Relaxed structures: amorphous SiO2/HfO2 with an oxide layer of 75% Ag and 25% Sc

Each slab has the added oxide between SiO2 below and HfO2 above. Learned potentials melted, quenched and relaxed it. DFT then relaxed only its middle, for up to 12 steps.

A slab (Ag6Hf24O102Sc2Si24), relaxed in r2SCAN:
158
Lattice="10.5 0 0 0 10.5 0 0 0 28" pbc="T T F"
O 0.985 2.749 5.007
O 1.237 5.369 5.133
O 4.037 5.784 5.205
O 2.121 0.061 5.381
O 10.129 0.573 5.381
O 2.299 7.861 5.358
O 9.185 4.072 5.589
Si 1.067 1.28 5.716
Si 0.334 4.105 5.704
O 6.572 4.59 5.692
Si 2.515 6.272 5.681
O 8.583 8.67 5.686
O 7.373 2.01 5.769
O 6.233 7.219 5.753
Si 5.492 5.781 6.018
Si 7.741 3.559 6.22
O 6.373 9.893 6.226
Si 1.964 9.177 6.256
Si 9.562 9.841 6.294
Si 7.108 8.425 6.385
Si 7.122 0.737 6.784
O 0.416 9.106 6.806
O 8.574 0.166 7.311
O 1.441 1.63 7.285
O 0.587 4.054 7.305
O 2.531 6.176 7.299
O 5.068 5.57 7.579
O 2.905 9.26 7.582
O 3.155 3.699 7.849
O 7.752 3.458 7.876
O 7.347 8.009 7.944
O 6.284 1.317 8.04
Si 1.657 3.068 8.021
Si 3.575 5.255 8.133
Si 7.095 2.351 9.004
Si 2.705 9.202 9.146
O 1.251 8.541 9.385
Si 7.896 8.212 9.454
O 9.237 9.13 9.484
O 1.269 3.181 9.612
O 8.348 1.749 9.738
Ag 9.067 3.979 9.708
O 3.519 5.531 9.7
O 3.776 8.259 9.895
O 2.723 0.125 9.953
O 6.032 3.075 9.989
O 8.394 6.806 10.2
Si 0.065 8.996 10.347
O 6.801 9.064 10.277
O 0.026 5.247 10.931
Si 1.006 3.869 11.091
O 0.455 10.354 11.186
Si 3.678 5.287 11.29
Si 9.495 6.438 11.374
Si 2.08 0.095 11.459
Si 6.253 3.581 11.543
O 10.433 7.812 11.473
Si 3.713 8.229 11.521
O 2.394 4.413 11.729
O 5.074 4.687 11.727
Ag 9.052 1.385 11.79
O 7.731 4.141 11.777
Si 6.478 9.251 11.86
O 3.585 6.731 12.042
O 4.879 9.18 12.038
O 0.344 2.827 12.088
O 2.379 9.028 12.09
O 7.066 0.132 12.499
O 2.71 1.072 12.498
O 7.002 7.9 12.53
O 5.89 2.422 12.626
O 9.014 6.364 12.93
Si 6.304 1.187 13.582
Si 8.139 7.638 13.65
Sc 0.524 8.645 13.636
O 9.081 8.952 13.642
Ag 8.637 3.463 13.698
O 5.105 0.317 14.129
Ag 1.04 2.996 14.119
O 1.076 10.359 14.305
Hf 3.129 0.276 14.391
Ag 9.513 0.75 14.502
O 7.284 1.734 14.796
Ag 10.339 5.28 14.932
O 7.479 7.203 15
O 3.264 2.102 15.056
O 0.295 7.498 15.166
O 3.335 9.014 15.533
O 1.179 3.789 16.119
O 5.476 3.503 16.726
O 9.047 0.975 16.83
O 8.784 3.449 16.79
O 5.218 6.232 16.786
O 5.312 0.999 16.887
Hf 3.761 2.344 16.925
O 8.951 6.068 16.912
Sc 7.109 7.257 16.915
O 1.843 1.268 17.006
Hf 7.098 2.248 16.981
Hf 3.795 7.736 16.969
O 1.943 6.719 17.07
Hf 10.401 7.492 17.105
Hf 0.092 2.478 17.166
O 5.715 8.672 17.423
O 8.58 8.584 17.496
O 0.419 9.23 18.03
O 3.394 3.905 18.178
Hf 5.329 4.936 18.305
Hf 8.765 4.814 18.434
Hf 1.873 5.227 18.421
O 3.424 9.146 18.387
Hf 5.254 10.267 18.428
Hf 9.05 10.265 18.375
Hf 1.906 10.462 18.48
O 7.067 3.621 18.606
O 0.194 3.867 18.599
O 7.165 0.778 18.718
O 7.086 6.199 18.814
O 0.113 1.131 18.934
O 3.671 1.169 18.88
O 3.676 6.319 18.928
O 0.111 6.404 18.909
O 1.872 5.162 20.54
O 5.381 5.167 20.536
O 8.879 5.167 20.542
O 1.874 10.411 20.538
O 5.383 10.414 20.536
O 8.884 10.413 20.532
O 1.877 2.435 20.738
O 5.38 2.438 20.728
O 8.878 2.441 20.73
O 1.887 7.688 20.735
O 5.386 7.691 20.727
O 8.889 7.689 20.735
Hf 0.126 1.321 21.021
Hf 3.629 1.323 21.023
Hf 7.131 1.323 21.017
Hf 0.136 6.571 21.028
Hf 3.636 6.574 21.022
Hf 7.136 6.574 21.023
Hf 1.878 3.906 22.123
Hf 5.381 3.908 22.117
Hf 8.878 3.907 22.123
Hf 1.887 9.156 22.124
Hf 5.388 9.156 22.118
Hf 8.889 9.159 22.119
O 3.632 2.758 22.548
O 7.128 2.757 22.546
O 0.13 5.196 22.5
O 3.628 5.198 22.489
O 7.127 5.199 22.495
O 7.135 8.007 22.548
O 0.13 10.445 22.493
O 3.632 10.447 22.492
O 7.14 10.447 22.487
O 0.124 2.754 22.55
O 0.14 8.004 22.555
O 3.642 8.006 22.55

A slab (Ag6Hf24O102Sc2Si24), relaxed in r2SCAN:
158
Lattice="10.5 0 0 0 10.5 0 0 0 29" pbc="T T F"
O 5.09 1.649 5.482
O 2.459 2.173 5.497
O 3.092 10.142 5.464
O 7.808 2.2 5.747
O 2.63 7.328 5.771
Si 3.602 1.123 5.967
O 6.095 4.151 6.008
O 10.441 2.784 6.062
O 9.418 0.23 6.225
Si 6.279 2.517 6.198
O 2.141 4.635 6.155
O 0.182 6.115 6.217
Si 3.26 8.761 6.314
Si 1.507 3.139 6.394
Si 9.194 1.832 6.523
Si 1.749 6.162 6.547
O 4.846 8.746 6.538
O 8.343 5.433 6.654
O 9.32 8.074 6.781
Si 6.777 5.261 6.999
O 6.265 6.781 6.954
O 7.219 9.412 7.077
Si 9.443 6.507 7.153
Si 8.832 9.543 7.178
Si 6.088 8.315 7.444
O 3.617 1.126 7.598
O 6.202 2.205 7.797
O 2.619 8.9 7.792
O 1.699 2.822 7.989
O 8.988 1.961 8.148
O 1.749 6.509 8.155
O 6.53 4.688 8.498
Si 3.077 2.262 8.625
O 4.138 3.494 8.725
O 9.324 9.931 8.676
O 9.465 6.393 8.784
Si 5.746 3.326 8.875
Si 2.61 7.685 8.867
O 5.972 8.357 9.077
O 3.969 6.852 9.18
Si 9.142 0.931 9.37
O 2.596 1.759 10.082
Si 5.255 7.271 10.092
O 10.264 1.82 10.191
O 7.829 0.76 10.296
O 2.006 8.093 10.293
O 6.161 3.27 10.448
Si 9.469 6.007 10.357
O 8.309 4.898 10.729
O 5.958 5.958 10.707
O 0.96 10.381 10.839
Si 1.203 1.475 10.893
O 0.315 5.346 10.958
O 9.142 7.434 11.081
Si 6.759 4.627 11.206
O 4.883 8.095 11.397
Si 1.787 9.179 11.457
Si 7.537 0.369 11.844
O 3.16 9.827 12.006
O 5.979 10.391 12.011
Ag 9.794 3.481 12.149
Si 9.495 8.357 12.346
O 8.631 9.711 12.265
O 1.218 2.108 12.362
Si 4.72 9.372 12.358
O 0.665 8.505 12.483
O 7.995 1.646 12.741
O 6.746 4.31 12.781
Ag 0.926 6.049 12.884
O 9.112 7.566 13.688
Ag 1.726 3.558 13.793
O 4.628 8.949 13.867
Sc 7.106 2.802 14.065
O 6.103 1.232 14.681
Ag 8.866 0.614 14.884
Ag 9.72 4.597 14.87
O 6.753 7.483 15.004
Si 8.328 7.674 15.129
Ag 1.607 5.781 15.507
Sc 4.95 7.973 15.475
O 8.494 2.853 15.574
O 3.565 6.417 15.829
O 8.735 9.118 15.807
O 8.95 6.361 15.903
Si 5.445 0.943 16.1
O 4.64 10.034 16.334
O 4.361 2.103 16.383
O 6.654 0.979 17.286
O 9.979 4.428 17.534
O 9.629 0.885 17.605
O 2.15 4.443 17.596
O 4.744 7.857 17.636
Hf 8.754 2.803 17.718
O 7.441 4.46 17.737
O 2.212 7.974 17.708
O 2.323 0.889 17.794
O 4.669 4.476 17.762
O 7.474 7.84 17.794
O 10.005 7.845 17.769
Hf 3.429 2.833 17.947
Hf 3.554 6.17 17.95
Hf 8.847 9.472 17.879
Hf 8.777 6.139 18.008
Hf 3.402 9.588 17.981
Hf 0.793 0.929 19.181
Hf 0.836 4.404 19.188
Hf 6.097 4.427 19.205
Hf 0.882 7.884 19.244
Hf 6.108 7.913 19.216
O 4.965 9.809 19.25
Hf 6.22 0.931 19.283
O 4.939 2.491 19.27
O 10.215 2.673 19.275
O 10.277 9.676 19.392
O 7.54 2.576 19.543
O 10.219 6.093 19.49
O 4.995 6.204 19.48
O 2.265 6.152 19.622
O 7.542 9.744 19.577
O 2.215 2.722 19.667
O 7.488 6.141 19.697
O 2.264 9.626 19.709
O 1.12 0.917 21.324
O 6.369 0.912 21.336
O 1.115 4.412 21.324
O 6.365 4.407 21.338
O 1.117 7.914 21.326
O 6.366 7.903 21.337
O 3.649 0.911 21.52
O 8.898 0.91 21.529
O 3.645 4.416 21.522
O 8.892 4.407 21.538
O 3.647 7.914 21.522
O 8.895 7.909 21.532
Hf 2.531 2.663 21.803
Hf 7.781 2.657 21.824
Hf 2.53 6.164 21.806
Hf 7.781 6.158 21.824
Hf 2.532 9.664 21.806
Hf 7.784 9.659 21.82
Hf 5.115 0.91 22.916
Hf 10.373 0.91 22.915
Hf 5.114 4.411 22.918
Hf 10.372 4.408 22.916
Hf 5.114 7.91 22.918
Hf 10.371 7.91 22.916
O 1.168 2.663 23.282
O 3.968 2.662 23.333
O 6.411 2.657 23.297
O 9.225 2.657 23.349
O 1.167 6.161 23.282
O 3.968 6.164 23.337
O 6.411 6.155 23.297
O 9.226 6.161 23.346
O 1.166 9.665 23.281
O 3.967 9.662 23.34
O 6.41 9.659 23.287
O 9.225 9.661 23.346

A slab (Ag6Hf24O102Sc2Si24), relaxed in r2SCAN:
158
Lattice="10.5 0 0 0 10.5 0 0 0 28" pbc="T T F"
O 4.387 8.602 5.001
O 2.157 7.042 5.141
O 7.006 9.18 5.166
O 1.742 9.541 5.219
O 4.971 0.527 5.411
O 9.665 8.575 5.429
Si 2.89 8.423 5.577
Si 5.517 9.542 5.718
O 10.315 5.756 5.821
O 10.125 0.453 5.949
O 5.868 2.868 5.856
O 2.182 4.626 5.881
O 7.888 6.806 5.925
O 8.047 4.34 6.026
Si 8.16 8.385 6
Si 0.329 9.527 6.039
Si 1.388 6 6.119
O 3.144 2.26 6.164
Si 4.702 1.822 6.323
O 0.4 2.81 6.34
Si 8.85 5.644 6.49
Si 1.938 3.24 6.644
Si 7.188 3.207 6.748
Si 9.874 1.693 6.921
O 8.286 2.009 6.903
O 3.113 8.473 7.194
O 5.635 9.435 7.331
O 1.496 6.551 7.65
O 8.072 8.752 7.594
O 0.643 9.047 7.577
O 4.987 1.571 7.915
O 8.966 5.626 8.113
Si 1.843 8.073 8.118
O 1.97 3.516 8.229
O 6.578 3.609 8.217
O 10.328 1.296 8.405
O 6.585 6.365 8.415
Si 6.776 9.222 8.458
Si 5.922 4.925 8.912
O 4.311 5.01 8.908
O 7.198 0.161 9.152
O 2.332 0.93 9.239
Si 3.95 1.334 9.279
Si 7.977 6.067 9.314
Si 3.035 4.056 9.39
O 2.363 8.27 9.592
Ag 9.496 9.258 9.597
Si 0.747 1.271 9.783
O 6.232 8.643 9.884
O 3.879 2.801 9.979
O 7.023 4.986 10.218
O 4.775 0.361 10.262
O 8.94 6.928 10.265
O 0.548 2.76 10.425
O 2.171 4.768 10.539
Si 6.268 10.247 10.483
O 0.099 0.19 10.81
Si 2.349 8.184 11.21
Si 0.998 3.982 11.414
O 0.88 7.489 11.398
Si 9.965 6.74 11.624
O 10.302 5.124 11.663
O 6.98 0.004 11.842
O 2.463 9.674 11.839
O 3.588 7.367 11.857
Ag 6.98 5.131 12.362
O 1.555 3.313 12.739
O 9.176 7.624 12.694
Sc 9.892 9.802 12.815
Si 4.295 7.524 13.373
O 5.894 7.604 13.379
Si 2.381 9.816 13.496
Ag 6.713 0.736 13.705
O 0.932 9.166 13.785
O 10.218 1.113 13.939
O 2.46 0.849 14.019
Ag 4.369 2.028 14.046
O 3.633 8.898 14.021
O 7.827 5.46 14.19
O 3.777 6.192 14.16
O 8.483 9.656 14.284
Sc 7.646 7.687 14.443
Hf 1.154 2.498 14.582
Ag 6.422 3.569 14.812
O 0.668 4.594 14.773
Hf 2.406 5.466 15.337
O 3.069 3.367 15.363
Hf 9.19 4.872 15.518
O 9.427 6.965 15.473
Hf 9.145 0.641 15.571
O 7.267 1.337 15.604
O 1.498 7.186 15.695
O 9.631 2.775 15.779
Si 0.115 7.857 16.122
O 6.989 8.07 16.346
O 10.359 9.498 16.259
Ag 5.517 1.074 16.569
O 7.496 4.435 16.632
O 1.369 2.102 16.663
O 3.007 5.024 17.236
O 10.328 4.824 17.324
Hf 3.051 2.921 17.514
O 3.732 0.957 17.591
O 9.513 0.915 17.704
O 3.341 7.914 17.655
O 10.409 7.683 17.751
Hf 10.265 2.811 17.86
Hf 6.842 7.807 18.234
Hf 10.174 9.656 18.419
Hf 6.798 4.553 18.468
O 5.538 6.217 18.472
Hf 3.471 9.683 18.483
O 5.011 3.504 18.735
Hf 3.419 6.278 18.717
O 8.148 6.263 18.682
O 1.545 3.18 18.914
Hf 10.187 6.014 18.873
O 8.622 3.5 18.995
O 5.252 8.938 19.028
O 8.458 8.902 19.011
O 1.564 9.41 19.015
O 1.568 6.393 19.328
O 3.323 4.862 20.633
O 6.825 4.858 20.633
O 10.323 4.861 20.632
O 3.33 10.107 20.628
O 6.825 10.111 20.631
O 10.331 10.112 20.628
O 3.326 2.334 20.819
O 6.822 2.333 20.824
O 10.324 2.336 20.826
O 3.324 7.582 20.829
O 6.828 7.58 20.821
O 10.32 7.585 20.827
Hf 1.575 3.451 21.112
Hf 5.073 3.453 21.114
Hf 8.572 3.451 21.114
Hf 1.573 8.698 21.111
Hf 5.077 8.699 21.113
Hf 8.574 8.701 21.112
Hf 3.327 0.863 22.21
Hf 6.823 0.865 22.215
Hf 10.326 0.863 22.212
Hf 3.321 6.113 22.219
Hf 6.824 6.115 22.216
Hf 10.319 6.113 22.217
O 1.578 2.009 22.635
O 5.072 2.014 22.642
O 8.572 2.014 22.641
O 1.572 4.817 22.588
O 5.071 4.821 22.589
O 8.572 4.821 22.587
O 1.568 7.259 22.641
O 5.077 7.262 22.64
O 8.57 7.265 22.647
O 1.579 10.067 22.583
O 5.078 10.07 22.585
O 8.578 10.074 22.58

A slab (Ag6Hf24O102Sc2Si24), relaxed in r2SCAN:
158
Lattice="10.5 0 0 0 10.5 0 0 0 28" pbc="T T F"
O 1.002 2.716 5.05
O 2.104 0.169 5.113
O 2.278 7.878 5.072
O 9.487 4.816 5.167
O 1.642 5.239 5.179
O 3.65 2.209 5.315
O 10.461 9.365 5.375
Si 0.465 4.179 5.592
Si 2.14 1.703 5.665
Si 1.547 9.244 5.654
O 7.857 9.764 5.721
O 6.905 5.936 5.815
O 4.192 6.049 5.757
Si 2.596 6.413 5.777
O 9.032 7.354 5.758
O 5.622 3.816 5.914
Si 8.516 5.862 6.028
O 6.033 1.217 6.087
Si 9.152 8.893 6.186
Si 4.952 2.414 6.263
Si 5.515 5.344 6.43
Si 6.982 0.121 6.789
O 0.287 3.91 7.182
O 2.01 1.713 7.301
O 2.138 6.531 7.332
O 1.738 9.137 7.257
O 8.753 5.523 7.592
O 6.092 9.52 7.619
O 8.085 0.843 7.772
O 4.447 2.524 7.813
O 9.304 9.105 7.822
O 5.449 5.414 8.066
O 3.814 0.083 8.181
Si 2.284 7.912 8.154
Si 3.244 1.565 8.343
Si 9.769 4.477 8.283
O 3.886 8.082 8.403
Si 4.805 9.402 8.59
Si 8.827 10.278 8.837
O 8.989 3.558 9.424
O 0.04 5.291 9.514
O 1.372 7.857 9.459
Si 5.255 5.067 9.624
O 10.076 0.391 9.718
O 2.853 1.988 9.858
O 3.792 4.415 9.883
O 7.775 9.659 9.853
O 6.35 4.032 10.109
O 5.174 9.244 10.186
Ag 8.113 7.646 10.338
O 5.102 6.544 10.409
Si 9.44 4.714 10.608
Ag 7.579 1.965 10.655
Si 3.326 3.209 10.844
Si 1.483 8.004 11.047
Si 4.609 7.955 11.018
O 8.404 5.776 11.15
Si 10.196 0.108 11.342
O 3.054 8.319 11.323
O 0.4 9.1 11.543
O 2.135 3.966 11.688
O 1.259 6.58 11.799
O 9.961 3.9 11.928
O 4.333 2.649 11.991
O 8.811 0.433 12.096
O 0.791 1.096 12.07
Ag 6.806 4.205 12.179
Ag 7.15 9.525 12.193
Si 2.079 5.365 12.485
O 5.236 7.931 12.562
O 3.578 5.827 12.916
Si 10.241 4.119 13.498
Si 4.845 6.649 13.529
Si 0.866 1.366 13.659
O 1.121 4.994 13.773
O 6.161 5.769 13.789
Sc 4.132 2.217 13.889
O 2.368 1.643 14.103
O 10.409 2.636 14.16
O 6.862 2.959 14.322
O 9.11 4.932 14.308
O 0.331 0.119 14.555
O 5.058 0.511 15.02
Sc 7.285 4.789 15.036
O 4.388 7.125 15.003
O 8.079 10.308 15.115
Hf 6.899 1.334 15.321
Ag 10.482 6.59 15.432
O 4.177 3.436 15.483
Hf 9.739 0.028 16.108
O 10.377 8.652 16.604
O 8.302 1.79 16.851
O 8.365 4.815 16.874
O 5.921 5.243 16.912
Hf 4.651 7.048 16.886
O 6.015 8.673 16.907
Hf 4.638 10.308 16.875
O 0.585 4.79 16.972
O 3.458 8.66 16.966
O 0.34 1.618 17.067
O 5.758 1.752 17.101
Hf 4.475 3.714 17.304
Hf 9.726 3.371 17.388
O 3.409 5.618 17.646
O 3.183 0.703 17.787
O 8.539 9.854 18.265
O 2.849 3.262 18.414
Hf 1.703 5.04 18.531
Hf 7.289 5.255 18.516
Hf 10.084 8.454 18.489
Hf 1.648 1.538 18.578
Hf 7.1 1.786 18.612
O 8.408 7.127 18.578
Hf 6.981 8.639 18.632
O 8.352 3.395 18.926
Ag 2.681 8.639 18.851
O 5.845 3.433 19.022
O 5.816 6.873 19.01
O 5.88 10.414 19.003
O 0.458 3.345 19.111
O 0.654 6.81 19.105
O 0.588 10.239 19.123
O 1.787 1.603 20.745
O 7.034 1.599 20.733
O 7.037 5.106 20.736
O 1.787 8.596 20.745
O 7.035 8.598 20.74
O 1.79 5.101 20.752
O 4.507 1.592 20.933
O 9.763 1.602 20.935
O 4.512 5.095 20.942
O 9.764 5.098 20.939
O 4.511 8.592 20.94
O 9.762 8.6 20.933
Hf 0.38 3.35 21.234
Hf 5.623 3.344 21.217
Hf 0.381 6.849 21.23
Hf 5.63 6.845 21.227
Hf 0.378 10.349 21.225
Hf 5.625 10.344 21.223
Hf 3.043 1.591 22.33
Hf 8.29 1.598 22.319
Hf 3.046 5.092 22.335
Hf 8.29 5.098 22.322
Hf 3.043 8.59 22.331
Hf 8.293 8.599 22.322
O 1.751 3.343 22.709
O 6.998 3.351 22.685
O 7 6.85 22.701
O 1.751 6.851 22.707
O 9.44 6.851 22.748
O 1.751 10.348 22.697
O 9.44 10.349 22.748
O 6.999 10.354 22.691
O 4.195 3.338 22.752
O 9.438 3.347 22.755
O 4.194 6.84 22.758
O 4.194 10.341 22.755

A slab (Ag6Hf24O102Sc2Si24), relaxed in r2SCAN:
158
Lattice="10.5 0 0 0 10.5 0 0 0 29" pbc="T T F"
O 3.56 4.599 5.428
O 1.228 3.155 5.631
O 6.222 5.467 5.683
O 5.62 2.829 5.755
O 1.014 5.761 5.781
O 0.452 0.403 6.026
O 6.392 0.08 6.139
Si 5.069 4.354 6.075
Si 2.032 4.522 6.08
O 8.871 6.285 6.096
O 6.923 8.059 6.204
O 0.21 8.219 6.286
Si 7.275 6.494 6.438
Si 0.953 1.858 6.592
Si 10.4 6.647 6.583
Si 6.131 1.59 6.707
Si 7.186 9.444 7.019
Si 10.399 9.663 6.959
O 8.786 9.761 7.129
O 2.431 1.623 7.202
O 7.603 1.926 7.266
O 10.278 2.245 7.646
O 4.848 4.446 7.682
O 2.263 4.556 7.692
O 5.017 1.381 7.86
O 8.531 4.134 8.022
O 7.056 6.276 8.029
Si 8.781 2.547 8.154
O 0.083 6.417 8.193
Si 3.51 1.493 8.394
O 0.661 9.747 8.404
O 6.623 9.384 8.554
Si 3.548 4.322 8.651
Si 7.683 5.137 8.96
O 3.064 0.186 9.203
O 3.448 2.837 9.299
O 8.43 1.957 9.621
Si 10.185 6.36 9.739
Si 1.532 10.367 9.703
O 8.627 6.09 9.899
O 3.395 5.247 9.96
Si 6.481 8.703 9.999
O 0.662 5.172 10.143
O 5.616 7.411 10.092
O 7.173 4.143 10.184
O 0.914 1.268 10.307
O 10.462 7.611 10.713
Si 8.189 2.975 10.871
Si 2.056 5.133 10.909
O 1.808 9.271 10.883
O 7.209 9.456 11.143
O 9.749 3.272 11.248
Si 0.667 2.447 11.466
O 1.904 3.605 11.494
Si 1.272 7.938 11.62
O 2.19 6.573 11.699
Ag 5.856 6.416 11.925
O 7.411 2.479 12.174
O 0.62 1.772 12.9
Ag 4.115 3.933 12.881
Ag 7.894 8.684 12.95
O 0.888 8.233 13.184
O 10.394 5.801 13.357
O 5.919 1.006 13.674
O 3.402 1.796 13.703
Si 6.916 2.268 13.713
O 3.947 9.677 13.805
O 6.244 6.248 14.003
O 2.282 4.433 14.107
Si 10.454 7.259 14.134
Ag 5.156 8.049 14.089
Si 4.416 0.669 14.238
O 6.087 3.645 14.15
Sc 1.641 2.297 14.468
Si 0.889 5.06 14.469
O 9.146 8.042 14.573
O 8.09 2.1 14.787
Ag 10.043 10.028 14.998
O 0.143 3.802 15.137
Si 6.133 5.038 15.052
O 0.82 6.49 15.414
Ag 2.607 8.951 15.465
O 4.43 0.761 15.846
O 0.842 1.026 15.798
Sc 8.925 3.438 15.972
O 7.484 4.981 16.012
O 4.863 5.192 16.025
O 9.296 2.25 17.545
O 2.452 4.891 17.55
O 9.662 4.858 17.5
O 2.568 7.412 17.498
O 6.171 2.086 17.642
O 6.107 7.074 17.626
O 9.587 7.39 17.612
O 6.191 10.006 17.595
O 2.586 10.08 17.553
O 9.529 10.205 17.636
O 2.616 2.106 17.667
Hf 4.17 6.08 17.677
Hf 0.927 0.778 17.789
Hf 4.378 0.762 17.786
Hf 7.96 6.159 17.785
Hf 0.832 6.092 17.88
Hf 7.787 0.705 18.054
O 4.498 4.553 18.965
O 7.663 4.556 19.001
Hf 2.581 3.476 19.067
Hf 9.592 3.479 19.142
Hf 6.07 8.593 19.091
Hf 2.614 8.707 19.117
Hf 9.605 8.751 19.138
Hf 6.058 3.293 19.195
O 0.857 9.811 19.335
O 4.365 9.783 19.3
O 0.801 4.614 19.373
O 0.729 2.085 19.474
O 0.86 7.282 19.547
O 4.291 7.255 19.519
O 7.82 9.786 19.49
O 7.847 2.03 19.645
O 4.341 2.056 19.586
O 7.863 7.259 19.557
O 2.571 3.176 21.244
O 6.074 3.179 21.241
O 9.565 3.182 21.245
O 2.587 8.425 21.237
O 6.08 8.428 21.237
O 9.573 8.43 21.244
O 2.576 0.65 21.433
O 6.08 0.653 21.432
O 9.578 0.652 21.435
O 2.579 5.898 21.436
O 6.079 5.9 21.439
O 9.579 5.904 21.447
Hf 0.827 1.766 21.726
Hf 4.328 1.767 21.721
Hf 7.827 1.771 21.724
Hf 0.832 7.013 21.727
Hf 4.331 7.016 21.723
Hf 7.828 7.019 21.729
Hf 2.577 4.429 22.829
Hf 6.076 4.43 22.829
Hf 9.575 4.431 22.834
Hf 2.582 9.678 22.822
Hf 6.08 9.681 22.821
Hf 9.579 9.682 22.827
O 4.329 0.329 23.247
O 7.831 0.331 23.249
O 0.821 3.134 23.2
O 4.326 3.136 23.196
O 7.82 3.137 23.202
O 0.836 8.384 23.193
O 4.335 8.387 23.195
O 7.825 8.389 23.201
O 0.829 0.325 23.252
O 0.831 5.576 23.259
O 4.325 5.579 23.255
O 7.826 5.581 23.259

A slab (Ag6Hf24O102Sc2Si24), relaxed in r2SCAN:
158
Lattice="10.5 0 0 0 10.5 0 0 0 28" pbc="T T F"
O 8.038 7.598 5.099
O 9.515 9.741 5.122
O 1.297 8.131 5.185
O 1.598 0.231 5.349
O 1.614 5.299 5.302
O 8.597 4.931 5.485
O 2.584 2.646 5.599
O 6.602 9.758 5.578
Si 8.099 9.102 5.729
Si 0.568 9.525 5.682
Si 1.216 6.733 6.026
O 4.185 0.449 6.06
O 0.085 3.268 6.097
Si 1.607 3.85 6.107
Si 8.619 6.443 6.063
Si 2.69 1.112 6.182
O 10.165 6.702 6.465
Si 9.147 3.828 6.56
O 7.977 2.748 6.726
Si 5.559 10.349 6.718
O 8.351 9.051 7.341
O 0.426 9.484 7.309
O 7.773 6.522 7.436
O 2.138 6.81 7.361
O 6.371 1.012 7.465
O 2.039 4.202 7.625
O 2.243 1.185 7.751
O 9.152 0.88 7.926
Si 7.746 1.691 7.922
O 5.19 9.317 7.95
O 9.245 4.48 8.069
Si 9.56 9.828 8.096
O 4.406 2.922 8.443
Si 2.451 5.575 8.373
Si 8.066 5.465 8.616
O 4.051 5.562 8.619
O 6.657 4.666 8.696
Si 3.171 1.909 8.95
Si 5.07 4.328 9.032
O 7.447 2.14 9.449
Si 4.858 9.786 9.49
O 3.837 0.568 9.607
O 9.814 9.464 9.64
O 1.651 5.389 9.792
O 8.701 6.208 9.916
O 2.299 2.751 10.032
O 4.3 8.409 10.141
O 6.22 10.365 10.178
Ag 0.649 7.522 10.424
O 4.981 4.104 10.633
Si 7.059 1.149 10.675
Si 1.428 3.987 10.74
O 10.441 3.606 11.038
Si 9.28 9.701 11.196
O 8.405 0.566 11.328
O 6.697 6.368 11.418
Si 8.233 6.827 11.353
O 8.277 8.435 11.36
Si 3.821 8.184 11.699
O 6.322 2.071 11.797
O 2.289 7.684 11.865
Si 5.301 3.317 11.986
O 2.201 4.44 12.169
O 10.471 9.756 12.221
Ag 2.055 10.389 12.249
O 4.417 6.751 12.399
O 4.164 9.557 12.404
O 9.065 6.279 12.617
O 4.009 2.684 12.705
Si 5.863 6.1 12.77
Ag 9.771 2.808 12.894
O 5.883 4.453 12.998
Si 2.746 3.461 13.438
Sc 2.392 6.369 13.504
Ag 5.091 0.594 13.788
O 1.631 2.318 13.755
O 0.611 6.698 14.118
O 6.503 6.663 14.084
Si 9.536 6.83 14.119
Ag 9.428 10.464 14.218
O 8.824 8.276 14.435
Ag 7.719 3.926 14.499
O 3.101 4.601 14.527
O 2.45 9.673 14.697
O 9.091 2.044 14.873
O 3.447 7.116 15.035
O 5.595 9.234 15.032
Hf 2.09 0.975 15.229
O 3.742 2.042 15.345
O 8.853 5.878 15.304
Hf 7.032 8.046 15.456
Hf 3.802 8.857 15.92
Sc 4.021 5.701 16.387
O 0.678 0.968 16.632
O 5.698 6.963 16.653
O 5.828 0.636 16.824
Hf 9.496 2.192 16.797
O 0.292 3.878 16.924
O 5.234 3.925 16.96
O 0.213 7.128 16.997
O 3.096 0.131 17.081
Hf 4.49 2.017 17.182
O 8.193 3.699 17.244
Hf 9.57 5.538 17.196
O 7.531 8.747 17.347
O 3.229 7.864 17.55
O 2.648 5.345 17.79
O 8.591 0.864 17.888
O 7.964 5.948 18.345
Hf 6.873 0.157 18.37
Hf 1.576 0.514 18.448
O 2.881 2.309 18.413
Hf 6.637 4.094 18.441
Hf 1.549 7.29 18.384
Hf 1.558 3.862 18.529
Hf 6.501 7.377 18.489
O 5.866 2.16 18.92
O 0.835 9.188 18.895
O 0.345 2.122 18.968
O 0.329 5.547 19.016
O 5.473 5.654 19.03
O 5.627 9.128 19.054
O 1.589 0.394 20.623
O 6.84 0.394 20.627
O 1.587 3.894 20.625
O 6.839 3.894 20.629
O 1.589 7.394 20.622
O 6.841 7.393 20.628
O 4.311 0.394 20.82
O 9.561 0.394 20.816
O 4.309 3.892 20.819
O 9.559 3.895 20.82
O 4.313 7.393 20.819
O 9.56 7.395 20.819
Hf 0.175 2.146 21.107
Hf 5.427 2.144 21.112
Hf 0.174 5.646 21.106
Hf 5.426 5.642 21.11
Hf 0.176 9.144 21.104
Hf 5.427 9.144 21.109
Hf 2.839 0.392 22.209
Hf 8.092 0.393 22.21
Hf 2.838 3.892 22.21
Hf 8.089 3.893 22.213
Hf 2.839 7.393 22.206
Hf 8.09 7.394 22.212
O 1.544 2.146 22.581
O 3.986 2.143 22.636
O 6.796 2.146 22.587
O 9.237 2.142 22.633
O 1.543 5.649 22.58
O 3.984 5.642 22.632
O 6.794 5.645 22.586
O 9.236 5.644 22.634
O 1.545 9.147 22.579
O 3.986 9.142 22.632
O 6.795 9.146 22.585
O 9.238 9.144 22.632
